Relaxed structures from a DFT study of these cases:
- tetraisopropoxohafnium adsorbed on a full inhibitor layer of acetylacetone (enol) (bound by Hacac → C5H7O2* + ½ H2; 2.7 per nm²) on bare Cu(111)
- the reaction Hf(OiPr)4 → Hf(OiPr)3* + OiPr* (Hf(OiPr)4 = tetraisopropoxohafnium) at a full inhibitor layer of acetylacetone (enol) (bound by Hacac → C5H7O2* + ½ H2; 2.7 per nm²) on bare Cu(111)
- the reaction [C5H7O2]* + Hf(OiPr)4 → OiPr* + [C5H7O2]Hf(OiPr)3* (Hf(OiPr)4 = tetraisopropoxohafnium) at a full inhibitor layer of acetylacetone (enol) (bound by Hacac → C5H7O2* + ½ H2; 2.7 per nm²) on bare Cu(111)
- the reaction Hf(OiPr)4 → C12H27HfO4* + H* (by C-H scission; Hf(OiPr)4 = tetraisopropoxohafnium) at a full inhibitor layer of acetylacetone (enol) (bound by Hacac → C5H7O2* + ½ H2; 2.7 per nm²) on bare Cu(111)
- tetraisopropoxohafnium adsorbed on a full inhibitor layer of acetylacetone (enol) (bound by Hacac → C5H7O2* + ½ H2; 2.7 per nm²), less one molecule per cell, on bare Cu(111)
- the reaction Hf(OiPr)4 → Hf(OiPr)3* + OiPr* (Hf(OiPr)4 = tetraisopropoxohafnium) at a full inhibitor layer of acetylacetone (enol) (bound by Hacac → C5H7O2* + ½ H2; 2.7 per nm²), less one molecule per cell, on bare Cu(111)

They can include metastable forms and reference structures, such as a clean host or a free molecule. Learned potentials proposed many of the starting structures, and made any amorphous part.

A slab (C32Cu108H56HfO12), relaxed in r2SCAN+rVV10 with the first 54 atoms held:
209
Lattice="13.0813 0 0 -6.5407 11.3288 0 0 0 30" pbc="T T F"
Cu 2.907 0 6
Cu 7.267 0 6
Cu 11.628 0 6
Cu 0.727 1.259 6
Cu 5.087 1.259 6
Cu 9.448 1.259 6
Cu -1.454 2.518 6
Cu 2.907 2.518 6
Cu 7.267 2.518 6
Cu 0.727 3.776 6
Cu 5.087 3.776 6
Cu 9.448 3.776 6
Cu -1.454 5.035 6
Cu 2.907 5.035 6
Cu 7.267 5.035 6
Cu -3.634 6.294 6
Cu 0.727 6.294 6
Cu 5.087 6.294 6
Cu -1.454 7.553 6
Cu 2.907 7.553 6
Cu 7.267 7.553 6
Cu -3.634 8.811 6
Cu 0.727 8.811 6
Cu 5.087 8.811 6
Cu -5.814 10.07 6
Cu -1.453 10.07 6
Cu 2.907 10.07 6
Cu 1.454 0 8.056
Cu 5.814 0 8.056
Cu 10.174 0 8.056
Cu -0.727 1.259 8.056
Cu 3.634 1.259 8.056
Cu 7.994 1.259 8.056
Cu 1.454 2.518 8.056
Cu 5.814 2.518 8.056
Cu 10.174 2.518 8.056
Cu -0.727 3.776 8.056
Cu 3.634 3.776 8.056
Cu 7.994 3.776 8.056
Cu -2.907 5.035 8.056
Cu 1.454 5.035 8.056
Cu 5.814 5.035 8.056
Cu -0.727 6.294 8.056
Cu 3.634 6.294 8.056
Cu 7.994 6.294 8.056
Cu -2.907 7.553 8.056
Cu 1.454 7.553 8.056
Cu 5.814 7.553 8.056
Cu -5.087 8.811 8.056
Cu -0.727 8.811 8.056
Cu 3.634 8.811 8.056
Cu -2.907 10.07 8.056
Cu 1.454 10.07 8.056
Cu 5.814 10.07 8.056
Cu 8.735 0.01 10.099
Cu 2.159 1.231 10.099
Cu 6.536 1.258 10.09
Cu 10.895 1.259 10.122
Cu -0.017 2.501 10.094
Cu 4.367 2.501 10.086
Cu 8.727 2.493 10.14
Cu 2.157 3.759 10.064
Cu 6.542 3.765 10.12
Cu 4.356 5.006 10.081
Cu 8.691 5.023 10.114
Cu -2.175 6.252 10.13
Cu 2.164 6.286 10.078
Cu 6.532 6.264 10.09
Cu -4.356 7.549 10.088
Cu -0.01 7.532 10.081
Cu 4.352 7.558 10.107
Cu -2.196 8.789 10.092
Cu 2.172 8.792 10.075
Cu 6.526 8.811 10.108
Cu -4.381 10.05 10.118
Cu -0.002 10.059 10.055
Cu 4.364 10.064 10.105
Cu -2.184 11.32 10.104
Cu 6.537 11.306 10.13
Cu -2.171 3.785 10.151
Cu -0.038 5.026 10.15
Cu 7.266 7.494 12.047
Cu 2.927 0.012 12.126
Cu 5.069 1.183 12.144
Cu 0.777 1.269 12.136
Cu 2.883 2.51 12.073
Cu 7.312 2.492 12.129
Cu -1.47 2.594 12.142
Cu 0.742 3.794 12.115
Cu 5.03 3.792 12.115
Cu 9.445 3.792 12.114
Cu 2.885 5.015 12.057
Cu -3.621 6.289 12.094
Cu 0.731 6.293 12.133
Cu 5.047 6.282 12.077
Cu -1.428 7.53 12.122
Cu -3.586 8.763 12.147
Cu 0.712 8.789 12.078
Cu -1.428 10.032 12.085
Cu 2.871 10.015 12.082
Cu 0.72 11.27 12.06
Cu 5.022 11.262 12.109
Cu 9.442 1.234 12.243
Cu 7.242 5.018 12.23
Cu 2.87 7.522 12.15
Cu 5.029 8.744 12.195
Cu -5.78 10.027 12.187
Cu -1.388 5.061 12.568
O 12.349 1.208 13.547
O 5.779 2.438 13.621
O 6.103 9.463 13.831
O -4.208 9.816 13.847
H 9.611 4.371 13.98
O 9.506 0.923 14.233
O 6.663 5.055 14.241
H -3.085 6.93 14.242
H 3.39 4.151 14.325
H 0.222 9.763 14.467
O -1.646 4.942 14.742
H 4.242 5.678 14.678
H 8.391 6.313 14.701
H 2.954 7.634 14.701
H 1.47 0.874 14.803
C -0.619 1.206 14.854
C 5.713 2.334 14.919
C 10.025 4.882 14.895
C 9.449 6.287 14.95
C 2.032 7.1 14.889
H 1.945 9.745 14.876
H 5.647 0.212 14.966
C 3.431 5.022 14.992
C 2.105 5.703 15.029
H 4.09 0.998 15.087
C 6.28 9.254 15.082
C -4.324 9.52 15.089
H 0.984 2.538 15.165
C 0.877 7.866 15.16
C 0.967 9.361 15.163
O 1.111 4.95 15.261
H -2.208 9.256 15.267
C 10.023 0.866 15.377
C 5.132 1.06 15.424
C 0.75 1.483 15.361
C 6.455 4.659 15.414
O -0.245 7.38 15.465
H 4.213 9.477 15.524
C 11.4 0.987 15.7
H 4.831 7.835 15.701
C 7.525 9.292 15.713
C 6.075 3.342 15.781
H 8.615 3.576 15.888
H -3.476 6.704 15.945
C 5.063 8.891 15.874
C -3.071 9.453 15.904
H 3.63 4.628 15.992
C 9.602 4.005 16.065
H 8.055 0.715 16.208
H 10.32 3.196 16.174
H 6.844 6.634 16.179
H 0.699 9.712 16.164
H 0.841 1.307 16.429
H -2.924 10.411 16.412
C 9.088 0.676 16.547
H 5.17 0.98 16.51
C 6.558 5.652 16.546
Hf -0.56 5.464 16.556
H -3.125 8.679 16.669
H 11.634 1.003 16.757
H 5.955 3.149 16.84
H 7.545 9.09 16.777
H 5.204 9.038 16.944
H 9.591 4.572 16.997
H 2.736 11.043 17.035
H 5.6 5.718 17.072
H 9.256 1.453 17.294
H 7.3 5.314 17.273
O -0.631 3.67 17.412
H 2.87 5.999 17.51
H 2.217 8.388 17.525
O -1.984 6.36 17.606
O 0.848 6.115 17.787
C 2.135 6.352 18.257
H 1.414 2.462 18.53
C 2.38 7.845 18.458
H 0.085 1.289 18.56
H -4.197 7.448 18.578
H -2.112 8.921 18.573
H 10.792 2.088 18.839
C -0.539 3.352 18.779
H 3.406 8.029 18.79
H -0.529 8.158 18.797
C -2.175 6.787 18.93
C 0.457 2.22 18.998
H 10.463 3.801 19.148
H 9.004 5.773 19.138
C -1.563 8.166 19.141
H 1.699 8.24 19.216
C 11.169 2.989 19.33
H -0.172 4.232 19.331
C -3.662 6.776 19.258
H 2.235 4.515 19.394
C 2.378 5.584 19.552
H -1.665 6.087 19.613
H 3.393 5.75 19.924
H 0.624 2.048 20.064
H -1.586 8.448 20.197
H 1.669 5.916 20.315
H -3.846 7.105 20.283
H 11.214 2.8 20.405

A slab (C32Cu108H56HfO12), relaxed in r2SCAN+rVV10 with the first 54 atoms held:
209
Lattice="13.0813 0 0 -6.5407 11.3288 0 0 0 30" pbc="T T F"
Cu 2.907 0 6
Cu 7.267 0 6
Cu 11.628 0 6
Cu 0.727 1.259 6
Cu 5.087 1.259 6
Cu 9.448 1.259 6
Cu -1.454 2.518 6
Cu 2.907 2.518 6
Cu 7.267 2.518 6
Cu 0.727 3.776 6
Cu 5.087 3.776 6
Cu 9.448 3.776 6
Cu -1.454 5.035 6
Cu 2.907 5.035 6
Cu 7.267 5.035 6
Cu -3.634 6.294 6
Cu 0.727 6.294 6
Cu 5.087 6.294 6
Cu -1.454 7.553 6
Cu 2.907 7.553 6
Cu 7.267 7.553 6
Cu -3.634 8.811 6
Cu 0.727 8.811 6
Cu 5.087 8.811 6
Cu -5.814 10.07 6
Cu -1.453 10.07 6
Cu 2.907 10.07 6
Cu 1.454 0 8.056
Cu 5.814 0 8.056
Cu 10.174 0 8.056
Cu -0.727 1.259 8.056
Cu 3.634 1.259 8.056
Cu 7.994 1.259 8.056
Cu 1.454 2.518 8.056
Cu 5.814 2.518 8.056
Cu 10.174 2.518 8.056
Cu -0.727 3.776 8.056
Cu 3.634 3.776 8.056
Cu 7.994 3.776 8.056
Cu -2.907 5.035 8.056
Cu 1.454 5.035 8.056
Cu 5.814 5.035 8.056
Cu -0.727 6.294 8.056
Cu 3.634 6.294 8.056
Cu 7.994 6.294 8.056
Cu -2.907 7.553 8.056
Cu 1.454 7.553 8.056
Cu 5.814 7.553 8.056
Cu -5.087 8.811 8.056
Cu -0.727 8.811 8.056
Cu 3.634 8.811 8.056
Cu -2.907 10.07 8.056
Cu 1.454 10.07 8.056
Cu 5.814 10.07 8.056
Cu 4.375 0 10.092
Cu 2.165 1.242 10.089
Cu 10.901 1.241 10.106
Cu 6.537 1.258 10.095
Cu -0.007 2.505 10.092
Cu 4.372 2.503 10.093
Cu 8.717 2.499 10.129
Cu 2.173 3.764 10.073
Cu 6.534 3.771 10.12
Cu 10.899 3.757 10.096
Cu -0.007 5.033 10.099
Cu 4.355 5.012 10.094
Cu 8.69 5.019 10.123
Cu -2.197 6.274 10.081
Cu 2.163 6.286 10.087
Cu 6.541 6.281 10.128
Cu -0.006 7.535 10.09
Cu 4.357 7.557 10.105
Cu 8.702 7.553 10.112
Cu -2.208 8.796 10.105
Cu 2.179 8.817 10.105
Cu 6.514 8.796 10.119
Cu -4.37 10.049 10.084
Cu -0.009 10.05 10.066
Cu 2.189 11.317 10.093
Cu 6.526 11.318 10.131
Cu 4.359 10.058 10.16
Cu 9.417 1.27 12.141
Cu 2.896 2.526 12.082
Cu 7.312 2.492 12.144
Cu -1.456 2.556 12.117
Cu 0.741 3.803 12.102
Cu 5.022 3.801 12.13
Cu 9.469 3.773 12.145
Cu -1.44 5.032 12.122
Cu 2.873 5.031 12.109
Cu -3.621 6.276 12.095
Cu 5.028 6.272 12.092
Cu -1.454 7.531 12.106
Cu 2.856 7.524 12.106
Cu 7.237 7.491 12.144
Cu 0.697 8.782 12.114
Cu -1.45 10.035 12.112
Cu -5.801 10.083 12.097
Cu -3.603 11.323 12.085
Cu 0.697 11.275 12.065
Cu 5.061 1.181 12.157
Cu 0.838 1.273 12.151
Cu 7.266 5.004 12.22
Cu 0.706 6.288 12.187
Cu -3.583 8.803 12.179
Cu 5.067 8.76 12.23
Cu 2.831 10.008 12.183
Cu 5.076 11.269 12.166
O -0.567 1.252 13.584
O 5.731 2.482 13.609
O 10.071 0.082 13.75
O 7.958 8.821 13.653
H 10.492 4.215 13.975
O 6.583 5.158 14.135
O 5.039 8.612 14.228
H 8.998 6.137 14.383
H -2.363 6.653 14.469
H 2.913 4.263 14.656
H 1.931 7.472 14.684
H 0.594 9.37 14.743
H -3.274 10.234 14.723
H 3.636 5.883 14.785
H -1.113 8.939 14.831
C -0.627 1.342 14.878
C 5.604 2.449 14.911
C -5.144 9.25 14.893
H 5.534 0.325 15.03
C 10.163 0.415 14.998
H 8.5 3.535 15.005
C -3.143 6.053 14.951
H 3.977 1.128 15.117
H 0.915 2.763 15.053
C 10.393 4.6 15.067
C 6.355 4.798 15.32
C 3.046 5.131 15.315
C 1.276 6.906 15.337
H 8.105 0.714 15.365
H 1.381 1.103 15.448
C 5.478 8.924 15.363
C -0.175 8.952 15.395
C 5.018 1.192 15.457
C -3.815 9.624 15.456
C 11.307 0.97 15.572
C 0.584 1.851 15.559
H -3.221 8.718 15.614
C 5.928 3.505 15.726
C 9.315 3.733 15.706
O -1.478 4.487 15.674
C 6.806 9.328 15.673
C 8.944 0.18 15.826
C 1.706 5.635 15.76
H 2.153 10.446 15.817
C 0.135 7.553 15.851
H 9.755 2.789 16.011
H -3.306 6.456 15.954
H 7.035 6.692 16.048
H 3.589 4.773 16.191
H 3.564 8.446 16.215
H -0.325 9.594 16.268
C 6.487 5.823 16.405
H -3.896 10.155 16.404
H 5.044 1.15 16.545
O 1.068 4.872 16.532
C 4.528 8.842 16.529
H 11.297 1.195 16.632
H 0.398 2.077 16.608
H 8.929 4.223 16.603
H 5.485 6.138 16.712
O -0.656 7.061 16.696
H 6.963 9.652 16.696
H 5.784 3.362 16.789
H 9.066 0.519 16.854
H 4.399 9.834 16.97
H 6.975 5.407 17.287
H 4.943 8.211 17.318
Hf -0.854 5.001 17.596
H 8.88 6.842 17.828
O -0.873 3.081 18.179
O -2.625 5.598 18.191
H 2.321 7.046 18.169
H 0.033 0.618 18.466
H -2.235 8.201 18.484
H 2.823 5.396 18.577
C -3.56 6.511 18.669
H 11.423 0.651 19.004
C 2.523 6.358 18.997
O 0.232 5.63 19.112
C -2.876 7.745 19.241
C 12.443 0.956 19.26
H 8.186 4.925 19.282
C -0.575 2.473 19.411
H 3.348 6.759 19.592
H 0.555 8.213 19.628
H -3.61 8.48 19.584
H 0.451 2.748 19.711
C 8.627 5.833 19.7
C 1.267 6.193 19.85
H 7.824 6.496 20.031
H -2.247 7.458 20.085
H 12.726 0.452 20.188
H 10.522 2.721 20.208
C 0.826 7.528 20.437
C -1.531 2.955 20.494
H -1.446 4.037 20.611
H 9.222 5.542 20.569
H 1.513 5.515 20.684
H 1.623 7.982 21.032
H -0.047 7.391 21.075
H -1.316 2.48 21.455

A slab (C20Cu108H28O8), relaxed in r2SCAN+rVV10 with the first 54 atoms held:
164
Lattice="13.0813 0 0 -6.5407 11.3288 0 0 0 25" pbc="T T F"
Cu 2.907 0 6
Cu 7.267 0 6
Cu 11.628 0 6
Cu 0.727 1.259 6
Cu 5.087 1.259 6
Cu 9.448 1.259 6
Cu -1.454 2.518 6
Cu 2.907 2.518 6
Cu 7.267 2.518 6
Cu 0.727 3.776 6
Cu 5.087 3.776 6
Cu 9.448 3.776 6
Cu -1.454 5.035 6
Cu 2.907 5.035 6
Cu 7.267 5.035 6
Cu -3.634 6.294 6
Cu 0.727 6.294 6
Cu 5.087 6.294 6
Cu -1.454 7.553 6
Cu 2.907 7.553 6
Cu 7.267 7.553 6
Cu -3.634 8.811 6
Cu 0.727 8.811 6
Cu 5.087 8.811 6
Cu -5.814 10.07 6
Cu -1.453 10.07 6
Cu 2.907 10.07 6
Cu 1.454 0 8.056
Cu 5.814 0 8.056
Cu 10.174 0 8.056
Cu -0.727 1.259 8.056
Cu 3.634 1.259 8.056
Cu 7.994 1.259 8.056
Cu 1.454 2.518 8.056
Cu 5.814 2.518 8.056
Cu 10.174 2.518 8.056
Cu -0.727 3.776 8.056
Cu 3.634 3.776 8.056
Cu 7.994 3.776 8.056
Cu -2.907 5.035 8.056
Cu 1.454 5.035 8.056
Cu 5.814 5.035 8.056
Cu -0.727 6.294 8.056
Cu 3.634 6.294 8.056
Cu 7.994 6.294 8.056
Cu -2.907 7.553 8.056
Cu 1.454 7.553 8.056
Cu 5.814 7.553 8.056
Cu -5.087 8.811 8.056
Cu -0.727 8.811 8.056
Cu 3.634 8.811 8.056
Cu -2.907 10.07 8.056
Cu 1.454 10.07 8.056
Cu 5.814 10.07 8.056
Cu 4.371 0 10.097
Cu 2.158 1.233 10.087
Cu 10.896 1.236 10.095
Cu 6.528 1.255 10.097
Cu -0.002 2.5 10.115
Cu 4.366 2.501 10.093
Cu 8.712 2.498 10.109
Cu -2.174 3.797 10.105
Cu 2.146 3.762 10.093
Cu 6.536 3.77 10.118
Cu 4.353 5.007 10.074
Cu 8.692 5.02 10.098
Cu -2.174 6.265 10.099
Cu 2.157 6.284 10.082
Cu 6.546 6.274 10.115
Cu 0.004 7.522 10.104
Cu 8.714 7.548 10.094
Cu 4.356 7.552 10.085
Cu -2.202 8.798 10.095
Cu 2.181 8.817 10.1
Cu 6.52 8.797 10.107
Cu -4.373 10.048 10.092
Cu -0.013 10.05 10.064
Cu 2.18 11.318 10.092
Cu 6.522 11.309 10.125
Cu -0.006 5.028 10.199
Cu 4.358 10.064 10.152
Cu 9.411 1.285 12.138
Cu 2.9 2.483 12.066
Cu 7.291 2.489 12.129
Cu 11.594 2.547 12.069
Cu 5.031 3.797 12.126
Cu 9.449 3.764 12.111
Cu 2.904 5.025 12.064
Cu 5.045 6.257 12.072
Cu 9.456 6.267 12.07
Cu 2.894 7.541 12.093
Cu 7.244 7.474 12.11
Cu -1.455 7.555 12.084
Cu 0.705 8.805 12.11
Cu -1.452 10.041 12.127
Cu -5.795 10.058 12.104
Cu -3.605 11.306 12.093
Cu 0.691 11.282 12.073
Cu 11.636 0.006 12.173
Cu 0.778 1.238 12.162
Cu 5.056 1.19 12.18
Cu 0.712 3.716 12.197
Cu 7.278 5.006 12.213
Cu 0.786 6.321 12.241
Cu -3.585 8.788 12.17
Cu 5.077 8.753 12.167
Cu 2.829 10.018 12.165
Cu -1.471 5.041 12.295
O 5.762 2.47 13.689
O 7.877 8.708 13.659
O 3.606 11.299 13.703
O -0.177 0.376 13.838
O 4.993 8.663 14.148
O 0.736 3.614 14.248
O 7.099 4.944 14.201
O -1.29 5.73 14.267
C 1.475 4.576 14.599
C 1.08 5.947 14.56
C -0.273 6.391 14.634
H -1.174 8.339 14.673
H 3.194 3.313 14.789
H 1.821 6.65 14.922
C 10.22 0.117 14.98
H 5.792 0.192 15.027
C 5.98 2.305 14.956
H 3.561 5.042 15.011
C 7.886 8.593 14.952
C 12.683 0.489 15.087
C 2.825 4.256 15.196
H -3.308 7.677 15.174
H -3.263 9.429 15.2
H 4.306 1.058 15.342
C 7.389 4.351 15.27
C -0.502 7.734 15.285
C 5.403 8.463 15.314
H 1.809 10.511 15.346
H 8.332 0.937 15.442
H 0.428 8.281 15.435
C 5.381 1.067 15.546
H 9.394 4.972 15.542
C -3.831 8.561 15.554
C 8.915 0.047 15.705
H 1.598 0.1 15.683
C 11.408 0.358 15.666
H 1.131 1.8 15.683
C 6.768 3.154 15.717
C 6.756 8.473 15.739
C 0.792 0.792 15.941
H 3.4 8.595 16.04
C 8.462 4.972 16.12
H 2.71 4.144 16.281
H 8.206 6.015 16.312
H -0.982 7.569 16.254
H 4.217 7.074 16.414
C 4.349 8.161 16.352
H 5.559 0.981 16.618
H -3.841 8.539 16.644
H 11.343 0.464 16.741
H 6.97 2.847 16.736
H 9.031 0.005 16.787
H 6.923 8.355 16.803
H 0.574 0.731 17.006
H 8.623 4.446 17.06
H 4.622 8.525 17.343

A slab (C20Cu108H28O8), relaxed in r2SCAN+rVV10 with the first 54 atoms held:
164
Lattice="13.0813 0 0 -6.5407 11.3288 0 0 0 25" pbc="T T F"
Cu 2.907 0 6
Cu 7.267 0 6
Cu 11.628 0 6
Cu 0.727 1.259 6
Cu 5.087 1.259 6
Cu 9.448 1.259 6
Cu -1.454 2.518 6
Cu 2.907 2.518 6
Cu 7.267 2.518 6
Cu 0.727 3.776 6
Cu 5.087 3.776 6
Cu 9.448 3.776 6
Cu -1.454 5.035 6
Cu 2.907 5.035 6
Cu 7.267 5.035 6
Cu -3.634 6.294 6
Cu 0.727 6.294 6
Cu 5.087 6.294 6
Cu -1.454 7.553 6
Cu 2.907 7.553 6
Cu 7.267 7.553 6
Cu -3.634 8.811 6
Cu 0.727 8.811 6
Cu 5.087 8.811 6
Cu -5.814 10.07 6
Cu -1.453 10.07 6
Cu 2.907 10.07 6
Cu 1.454 0 8.056
Cu 5.814 0 8.056
Cu 10.174 0 8.056
Cu -0.727 1.259 8.056
Cu 3.634 1.259 8.056
Cu 7.994 1.259 8.056
Cu 1.454 2.518 8.056
Cu 5.814 2.518 8.056
Cu 10.174 2.518 8.056
Cu -0.727 3.776 8.056
Cu 3.634 3.776 8.056
Cu 7.994 3.776 8.056
Cu -2.907 5.035 8.056
Cu 1.454 5.035 8.056
Cu 5.814 5.035 8.056
Cu -0.727 6.294 8.056
Cu 3.634 6.294 8.056
Cu 7.994 6.294 8.056
Cu -2.907 7.553 8.056
Cu 1.454 7.553 8.056
Cu 5.814 7.553 8.056
Cu -5.087 8.811 8.056
Cu -0.727 8.811 8.056
Cu 3.634 8.811 8.056
Cu -2.907 10.07 8.056
Cu 1.454 10.07 8.056
Cu 5.814 10.07 8.056
Cu 2.158 1.242 10.095
Cu 6.529 1.249 10.1
Cu 10.886 1.254 10.104
Cu -0.011 2.51 10.123
Cu 4.368 2.504 10.099
Cu 8.71 2.485 10.118
Cu -2.17 3.77 10.115
Cu 2.155 3.761 10.088
Cu 6.541 3.772 10.115
Cu 4.359 5.006 10.072
Cu 8.696 5.024 10.093
Cu -2.174 6.259 10.098
Cu 2.151 6.29 10.091
Cu 6.544 6.278 10.111
Cu -0.001 7.526 10.109
Cu -4.361 7.559 10.118
Cu 4.352 7.55 10.082
Cu -2.208 8.801 10.103
Cu 2.164 8.799 10.077
Cu 6.525 8.798 10.093
Cu -4.368 10.045 10.11
Cu -0.007 10.048 10.069
Cu 4.357 10.056 10.113
Cu -2.173 11.324 10.104
Cu 2.183 11.326 10.103
Cu 6.53 11.313 10.102
Cu 0 5.027 10.183
Cu 0.777 1.212 12.14
Cu 2.905 2.487 12.085
Cu 7.28 2.495 12.114
Cu 11.579 2.535 12.128
Cu 5.032 3.813 12.13
Cu 9.427 3.769 12.076
Cu 2.91 5.049 12.052
Cu 5.041 6.28 12.068
Cu 9.453 6.282 12.092
Cu -1.451 7.548 12.082
Cu 2.891 7.549 12.121
Cu 7.275 7.508 12.107
Cu 0.717 8.805 12.129
Cu -1.433 10.043 12.11
Cu 2.873 10.014 12.119
Cu -5.784 10.06 12.106
Cu -3.617 11.318 12.101
Cu 0.714 11.262 12.091
Cu 5.03 11.265 12.1
Cu 5.06 1.186 12.174
Cu 9.407 1.214 12.205
Cu 0.741 3.743 12.18
Cu -1.487 5.016 12.224
Cu 7.282 5.029 12.205
Cu -3.612 8.781 12.242
Cu 5.031 8.769 12.166
Cu 0.753 6.333 12.254
O 12.388 1.163 13.616
O 5.799 2.455 13.658
O 6.541 8.815 13.674
O 1.317 3.658 14.126
O 9.575 1.207 14.185
O -1.259 4.941 14.237
O 7.045 4.933 14.181
O -3.737 9.345 14.214
C -0.55 5.915 14.632
H 3.789 4.537 14.698
C 1.662 4.742 14.684
C 0.874 5.923 14.681
H -2.186 7.295 14.659
H 1.364 0.144 14.83
C 12.437 0.813 14.869
C 5.991 2.299 14.936
H 5.098 6.952 14.861
C 6.565 8.463 14.923
H 5.737 0.195 15.016
H 1.322 6.798 15.137
C 9.968 0.57 15.196
C 7.415 4.324 15.219
C -1.266 7.104 15.215
H -0.646 8.001 15.222
H 4.465 8.547 15.244
H 4.273 1.111 15.294
H 1.142 1.782 15.412
C 2.979 4.734 15.413
H 9.484 4.704 15.367
C 5.298 7.864 15.437
C -4.148 9.144 15.386
H 1.861 10.495 15.385
C 0.723 0.772 15.46
C 5.344 1.087 15.52
C 11.319 0.456 15.605
C 6.786 3.141 15.692
C 7.665 8.627 15.748
H 3.183 5.666 15.938
C 8.584 4.889 15.969
C 2.361 11.233 16.025
H 2.978 3.904 16.124
H 8.48 5.973 16.054
H -1.543 6.858 16.247
H -2.198 9.588 16.154
H 8.148 0.642 16.305
H 0.723 0.401 16.483
H 5.349 7.618 16.497
C -3.224 9.538 16.512
H 11.501 0.05 16.592
H 5.496 1.001 16.596
H 7.001 2.836 16.708
H 7.52 8.393 16.795
H -3.51 10.534 16.867
H 2.752 10.738 16.913
H 8.722 4.435 16.95
H -3.297 8.855 17.359
